Relaxed surfaces of SiMn2Co3 (P-3m1)

Miller indices refer to the conventional cell with roughly a = 4.0 Å, c = 4.9 Å. A slab's termination, or an adsorbate's site, needn't be the most stable one. Unless it was free, the lattice is the bulk crystal's, which may come from another functional.

A (10-12) slab (18 Co, 12 Mn and 6 Si atoms, net moment 61 μB), relaxed in r2SCAN:
36
Lattice="3.9664 0 0 0 8.4244 0 0 0 24.2461" pbc="T T F"
Co 0 1.45 7.084
Mn 1.983 2.887 7.139
Co 0 4.3 7.15
Co 0 6.905 7.107
Mn 1.983 8.36 7.097
Si 1.983 5.617 7.304
Mn 0 0.033 9.086
Co 1.983 1.436 9.116
Si 0 2.82 9.127
Co 1.983 4.205 9.16
Mn 0 5.62 9.15
Co 1.983 7.042 9.161
Si 1.983 0.031 11.13
Co 0 1.416 11.104
Mn 1.983 2.809 11.121
Co 0 4.228 11.132
Co 0 7.054 11.129
Mn 1.983 5.648 11.162
Mn 0 0.017 13.084
Co 1.983 1.436 13.114
Mn 0 2.855 13.125
Co 1.983 4.248 13.142
Si 0 5.633 13.116
Co 1.983 7.035 13.117
Mn 1.983 0.044 15.096
Co 0 1.46 15.086
Si 1.983 2.845 15.119
Co 0 4.228 15.13
Co 0 7.047 15.085
Mn 1.983 5.631 15.16
Si 0 0.048 16.942
Co 1.983 1.365 17.097
Mn 0 2.778 17.107
Mn 0 5.729 17.149
Co 1.983 7.184 17.139
Co 1.983 4.215 17.162

A (11-20) slab (18 Co, 12 Mn and 6 Si atoms, net moment 60.5 μB), relaxed in r2SCAN:
36
Lattice="4.8757 0 0 0 6.87 0 0 0 24.196" pbc="T T F"
Co 2.438 0 7.104
Co 0.812 2.218 7.115
Mn 3.29 2.299 7.107
Mn 1.585 4.571 7.107
Co 4.064 4.652 7.115
Si 0 0 7.27
Mn 1.619 1.143 9.109
Co 4.073 1.158 9.142
Si 0 3.435 9.108
Co 2.438 3.435 9.106
Co 0.803 5.712 9.142
Mn 3.257 5.727 9.109
Si 0 0 11.12
Co 2.438 0 11.104
Co 0.801 2.287 11.1
Mn 3.261 2.295 11.11
Mn 1.614 4.575 11.11
Co 4.074 4.583 11.1
Mn 1.614 1.14 13.086
Co 4.074 1.148 13.096
Si 0 3.435 13.076
Co 2.438 3.435 13.092
Co 0.801 5.722 13.096
Mn 3.261 5.73 13.086
Si 0 0 15.088
Co 2.438 0 15.09
Co 0.803 2.277 15.054
Mn 3.257 2.292 15.087
Mn 1.619 4.578 15.087
Co 4.073 4.593 15.054
Si 0 3.435 16.926
Mn 1.585 1.136 17.089
Co 4.064 1.217 17.081
Co 2.438 3.435 17.092
Co 0.812 5.653 17.081
Mn 3.29 5.734 17.089

A (0001) slab (9 Co, 6 Mn and 3 Si atoms, net moment 30.5 μB), relaxed in r2SCAN with the first 6 atoms held:
18
Lattice="3.9664 0 0 -1.9832 3.435 0 0 0 28.1" pbc="T T F"
Co 0 2.29 12.016
Si 0 0 12.818
Co 1.983 1.145 13.62
Mn 0 2.29 14.427
Co 0 0 15.256
Mn 1.983 1.145 16.084
Co 0 2.29 7.209
Si 0 0 8.014
Co 1.983 1.145 8.587
Mn 0 2.29 9.557
Co 0 0 10.375
Mn 1.983 1.145 11.194
Co 0 2.29 16.894
Si 0 0 17.679
Co 1.983 1.145 18.512
Mn 0 2.29 19.299
Co 0 0 20.108
Mn 1.983 1.145 21.088

A (10-13) slab (21 Co, 14 Mn and 7 Si atoms, net moment 73 μB), relaxed in r2SCAN with the first 16 atoms held:
42
Lattice="3.9664 0 0 1.9832 11.4003 0 0 0 24.3237" pbc="T T F"
Si 1.983 7.276 10.314
Co 3.966 8.654 10.549
Mn 1.983 10.034 10.789
Co 1.983 0.023 11.048
Mn 3.966 1.412 11.307
Co 1.983 2.792 11.547
Si 3.966 4.171 11.783
Co 1.983 5.549 12.018
Mn 3.966 6.929 12.258
Co 1.983 8.318 12.517
Mn 3.966 9.707 12.776
Co 1.983 11.088 13.016
Si 1.983 1.066 13.252
Co 3.966 2.444 13.487
Mn 1.983 3.824 13.727
Co 3.966 5.213 13.986
Co 1.983 0.706 7.251
Si 3.966 2.091 7.485
Co 1.983 3.341 7.571
Mn 3.966 4.772 7.786
Co 1.983 6.276 8.049
Mn 3.966 7.692 8.349
Co 1.983 9.092 8.584
Si 3.966 10.383 8.943
Co 3.966 0.297 8.963
Mn 1.983 1.734 9.358
Co 3.966 3.132 9.597
Mn 1.983 4.538 9.777
Co 3.966 5.916 10.045
Mn 1.983 6.607 14.235
Co 3.966 7.999 14.475
Si 1.983 9.346 14.715
Co 3.966 10.72 14.978
Mn 3.966 0.697 15.195
Co 1.983 2.125 15.452
Mn 3.966 3.528 15.783
Co 1.983 4.972 15.997
Si 3.966 6.281 16.056
Co 1.983 7.546 16.445
Mn 3.966 8.961 16.706
Co 1.983 10.307 16.909
Mn 1.983 0.389 17.235
